Relaxed structures: Pm-3m MgAu(110) on I-4 InPS4(100)

10 cells of MgAu(110) on 3 of InPS4(100), with [1-10] along [001]; the film is strained by +4.0% and −1.6% in the plane and −1.6% along its normal. The learned potential PET-MAD placed the film on the substrate, for up to three pairs of terminations. DFT then relaxed up to 6 Å on each side of the interface, with the rest of the substrate held and the rest of the film rigid, and the same atoms of each slab alone.

The interface (50 Au, 21 In, 50 Mg, 21 P and 84 S atoms), relaxed in r2SCAN+rVV10:
226
Lattice="0 9.0581 0 -16.9118 0 0 0 0 44.8" pbc="T T F"
S -13.118 7.943 7.228
S -7.481 7.943 7.228
S -1.844 7.943 7.228
S -15.571 5.667 7.383
S -9.934 5.667 7.383
S -4.297 5.667 7.383
P -14.326 6.724 8.385
P -8.688 6.724 8.385
P -3.051 6.724 8.385
In -11.73 8.206 9.23
In -6.093 8.206 9.23
In -0.456 8.206 9.23
S -12.838 5.721 9.541
S -7.201 5.721 9.541
S -1.564 5.721 9.541
S -15.096 7.907 9.94
S -9.459 7.907 9.94
S -3.822 7.907 9.94
S -15.843 3.353 10.043
S -10.206 3.353 10.043
S -4.569 3.353 10.043
S -12.679 1.204 10.303
S -7.042 1.204 10.303
S -1.405 1.204 10.303
P -11.285 2.244 11.384
P -5.648 2.244 11.384
P -0.011 2.244 11.384
In -14.094 4.534 11.386
In -8.457 4.534 11.386
In -2.82 4.534 11.386
S -15.581 1.145 12.459
S -9.944 1.145 12.459
S -4.306 1.145 12.459
S -12.365 3.345 12.739
S -6.728 3.345 12.739
S -1.091 3.345 12.739
S -13.002 7.874 12.86
S -7.365 7.874 12.86
S -1.728 7.874 12.86
S -15.442 5.713 13.118
S -9.804 5.713 13.118
S -4.167 5.713 13.118
In -11.275 0 14.209
In -5.637 0 14.209
In 0 0 14.209
P -14.093 6.794 14.209
P -8.456 6.794 14.209
P -2.819 6.794 14.209
S -12.745 5.713 15.3
S -7.107 5.713 15.3
S -1.47 5.713 15.3
S -15.184 7.874 15.557
S -9.547 7.874 15.557
S -3.909 7.874 15.557
S -15.821 3.345 15.679
S -10.184 3.345 15.679
S -4.546 3.345 15.679
S -12.623 1.184 15.937
S -6.986 1.184 15.937
S -1.349 1.184 15.937
P -11.275 2.265 17.028
P -5.637 2.265 17.028
P 0 2.265 17.028
In -14.093 4.529 17.028
In -8.456 4.529 17.028
In -2.819 4.529 17.028
S -15.563 1.184 18.118
S -9.926 1.184 18.118
S -4.289 1.184 18.118
S -12.365 3.345 18.376
S -6.728 3.345 18.376
S -1.091 3.345 18.376
S -13.002 7.874 18.498
S -7.365 7.874 18.498
S -1.728 7.874 18.498
S -15.442 5.713 18.755
S -9.804 5.713 18.755
S -4.167 5.713 18.755
In -11.275 0 19.846
In -5.637 0 19.846
In 0 0 19.846
P -14.093 6.794 19.846
P -8.456 6.794 19.846
P -2.819 6.794 19.846
S -12.745 5.713 20.937
S -7.107 5.713 20.937
S -1.47 5.713 20.937
S -15.186 7.879 21.198
S -9.552 7.872 21.204
S -3.924 7.861 21.204
S -15.812 3.233 21.307
S -10.207 3.301 21.344
S -4.573 3.307 21.253
S -12.639 1.174 21.591
S -7.003 1.194 21.555
S -1.362 1.176 21.562
In -2.814 4.424 22.574
In -14.092 4.45 22.597
In -8.469 4.502 22.628
P -16.889 2.183 22.698
P -11.282 2.22 22.717
P -5.614 2.232 22.65
S -4.363 1.168 23.827
S -15.716 1.097 23.936
S -10.069 1.132 23.918
S -6.725 3.35 23.991
S -1.109 3.305 24.003
S -12.395 3.351 24.046
S -1.659 7.938 23.982
S -7.017 7.931 24.118
S -15.529 5.749 24.151
S -12.776 7.727 24.166
S -4.062 5.515 24.409
S -9.699 5.776 24.373
P -2.721 6.797 25.247
P -14.138 6.721 25.259
P -8.23 6.857 25.293
In -0.655 0.54 25.743
In -11.734 0.406 25.807
In -6.07 0.719 25.79
S -1.3 5.807 26.437
S -3.975 7.947 26.443
S -15.189 8.073 26.489
S -9.325 8.204 26.467
S -13.234 5.411 26.635
S -7.107 5.623 26.554
Mg -16.761 7.07 28.21
Mg -16.692 2.705 28.347
Mg -6.565 2.767 28.296
Mg -9.945 2.503 28.387
Mg -3.201 2.472 28.364
Mg -13.305 2.741 28.355
Mg -6.433 7.082 28.428
Mg -13.388 7.207 28.384
Au -1.27 0.424 28.49
Mg -10.006 7.136 28.523
Mg -3.081 7.154 28.51
Au -11.808 0.442 28.563
Au -8.067 0.383 28.597
Au -5.092 0.509 28.648
Au -8.449 4.81 28.625
Au -14.985 0.567 28.736
Au -1.671 4.709 28.652
Au -11.421 4.788 28.728
Au -15.08 4.88 28.695
Au -4.708 4.802 28.761
Au -8.2 2.6 30.637
Au -1.482 2.599 30.647
Au -15.071 7.162 30.605
Au -1.409 7.175 30.627
Mg -9.941 0.341 30.73
Mg -3.145 0.346 30.707
Au -11.658 2.568 30.722
Au -15.002 2.665 30.744
Au -8.226 7.129 30.659
Au -11.681 7.163 30.658
Au -4.836 7.151 30.696
Mg -13.324 0.329 30.84
Mg -16.724 0.368 30.808
Au -4.896 2.595 30.771
Mg -16.749 4.89 30.775
Mg -13.305 4.913 30.795
Mg -6.581 4.882 30.768
Mg -6.584 0.318 30.855
Mg -9.908 4.863 30.877
Mg -3.131 4.895 30.892
Au -15.013 0.34 33.029
Au -11.631 0.34 33.029
Au -8.248 0.34 33.029
Au -4.866 0.34 33.029
Au -1.484 0.34 33.029
Mg -16.704 2.604 33.029
Mg -13.322 2.604 33.029
Mg -9.94 2.604 33.029
Mg -6.557 2.604 33.029
Mg -3.175 2.604 33.029
Au -15.013 4.869 33.029
Au -11.631 4.869 33.029
Au -8.248 4.869 33.029
Au -4.866 4.869 33.029
Au -1.484 4.869 33.029
Mg -16.704 7.133 33.029
Mg -13.322 7.133 33.029
Mg -9.94 7.133 33.029
Mg -6.557 7.133 33.029
Mg -3.175 7.133 33.029
Mg -16.706 0.339 35.276
Mg -13.323 0.339 35.276
Mg -9.941 0.339 35.276
Mg -6.558 0.339 35.276
Mg -3.176 0.339 35.276
Au -15.017 2.602 35.282
Au -11.635 2.602 35.282
Au -8.252 2.602 35.282
Au -4.87 2.602 35.282
Au -1.488 2.602 35.282
Mg -16.706 4.869 35.276
Mg -13.323 4.869 35.276
Mg -9.941 4.869 35.276
Mg -6.558 4.869 35.276
Mg -3.176 4.869 35.276
Au -15.017 7.131 35.282
Au -11.635 7.131 35.282
Au -8.252 7.131 35.282
Au -4.87 7.131 35.282
Au -1.488 7.131 35.282
Au -15.012 0.336 37.417
Au -11.629 0.336 37.417
Au -8.247 0.336 37.417
Au -4.864 0.336 37.417
Au -1.482 0.336 37.417
Au -15.012 4.865 37.417
Au -11.629 4.865 37.417
Au -8.247 4.865 37.417
Au -4.864 4.865 37.417
Au -1.482 4.865 37.417
Mg -16.704 2.603 37.613
Mg -13.322 2.603 37.613
Mg -9.94 2.603 37.613
Mg -6.557 2.603 37.613
Mg -3.175 2.603 37.613
Mg -16.704 7.132 37.613
Mg -13.322 7.132 37.613
Mg -9.94 7.132 37.613
Mg -6.557 7.132 37.613
Mg -3.175 7.132 37.613

The strained slab of Pm-3m MgAu(110) alone (50 Au and 50 Mg atoms), relaxed in r2SCAN+rVV10:
100
Lattice="0 9.0581 0 -16.9118 0 0 0 0 22.4" pbc="T T F"
Mg -9.938 2.537 6.575
Mg -3.177 2.546 6.575
Mg -16.705 2.607 6.58
Mg -13.32 2.623 6.577
Mg -6.558 2.658 6.574
Mg -16.704 7.111 6.579
Mg -13.32 7.095 6.577
Mg -6.558 7.059 6.574
Mg -9.938 7.18 6.574
Mg -3.176 7.17 6.575
Au -15 0.331 6.798
Au -11.698 0.33 6.806
Au -8.153 0.33 6.797
Au -4.955 0.33 6.796
Au -1.438 0.33 6.81
Au -15.025 4.859 6.812
Au -11.562 4.86 6.796
Au -8.344 4.859 6.8
Au -4.778 4.859 6.802
Au -1.534 4.859 6.797
Mg -9.928 0.33 8.932
Mg -3.19 0.329 8.937
Au -15.011 2.611 8.906
Au -11.628 2.582 8.904
Au -8.247 2.597 8.902
Au -4.867 2.601 8.903
Au -1.486 2.579 8.905
Mg -13.302 4.859 8.946
Mg -6.56 4.858 8.929
Au -15.012 7.106 8.906
Au -11.627 7.136 8.903
Au -8.248 7.12 8.902
Au -4.867 7.116 8.902
Au -1.485 7.138 8.905
Mg -16.685 0.33 8.966
Mg -13.336 0.329 8.975
Mg -6.555 0.329 8.992
Mg -16.724 4.858 8.954
Mg -9.946 4.858 8.989
Mg -3.164 4.858 8.984
Au -15.012 0.329 11.206
Au -11.63 0.329 11.206
Au -8.248 0.329 11.206
Au -4.865 0.329 11.206
Au -1.483 0.329 11.206
Mg -16.703 2.593 11.206
Mg -13.321 2.593 11.206
Mg -9.939 2.593 11.206
Mg -6.556 2.593 11.206
Mg -3.174 2.593 11.206
Au -15.012 4.858 11.206
Au -11.63 4.858 11.206
Au -8.248 4.858 11.206
Au -4.865 4.858 11.206
Au -1.483 4.858 11.206
Mg -16.703 7.122 11.206
Mg -13.321 7.122 11.206
Mg -9.939 7.122 11.206
Mg -6.556 7.122 11.206
Mg -3.174 7.122 11.206
Mg -16.705 0.328 13.454
Mg -13.322 0.328 13.454
Mg -9.94 0.328 13.454
Mg -6.558 0.328 13.454
Mg -3.175 0.328 13.454
Au -15.016 2.591 13.46
Au -11.634 2.591 13.46
Au -8.252 2.591 13.46
Au -4.869 2.591 13.46
Au -1.487 2.591 13.46
Mg -16.705 4.857 13.454
Mg -13.322 4.857 13.454
Mg -9.94 4.857 13.454
Mg -6.558 4.857 13.454
Mg -3.175 4.857 13.454
Au -15.016 7.12 13.46
Au -11.634 7.12 13.46
Au -8.252 7.12 13.46
Au -4.869 7.12 13.46
Au -1.487 7.12 13.46
Au -15.011 0.325 15.595
Au -11.628 0.325 15.595
Au -8.246 0.325 15.595
Au -4.864 0.325 15.595
Au -1.481 0.325 15.595
Au -15.011 4.854 15.595
Au -11.628 4.854 15.595
Au -8.246 4.854 15.595
Au -4.864 4.854 15.595
Au -1.481 4.854 15.595
Mg -16.703 2.592 15.791
Mg -13.321 2.592 15.791
Mg -9.939 2.592 15.791
Mg -6.556 2.592 15.791
Mg -3.174 2.592 15.791
Mg -16.703 7.121 15.791
Mg -13.321 7.121 15.791
Mg -9.939 7.121 15.791
Mg -6.556 7.121 15.791
Mg -3.174 7.121 15.791
